Relaxed point defects in TbNi2B2C (I4/mmm)

Each is one defect in a periodic cell, named by the atoms that it adds and removes. Nearby atoms may have rearranged, and its site needn't be the most stable one. Unless it was free, the lattice is the bulk crystal's, which may come from another functional.

One interstitial H atom (B4C2HNi4Tb2), relaxed in r2SCAN with the lattice free:
13
Lattice="3.5357 3.5357 -0.0285 3.5326 -3.5326 0 -5.2775 5.3203 -5.3254" pbc="T T T"
C -3.477 3.577 -5.287
Tb -1.697 5.358 -5.198
B 0.091 3.612 -3.903
B -3.463 3.591 -3.81
Ni 0.093 1.822 -2.7
Ni -1.7 3.615 -2.7
Ni 1.843 3.615 -2.691
Ni 0.093 5.365 -2.691
H 2.797 -0.747 -1.747
B 1.849 1.839 -1.554
B 1.787 -1.756 -1.446
C 1.832 1.821 -0.066
Tb 0.064 0.053 -0.042
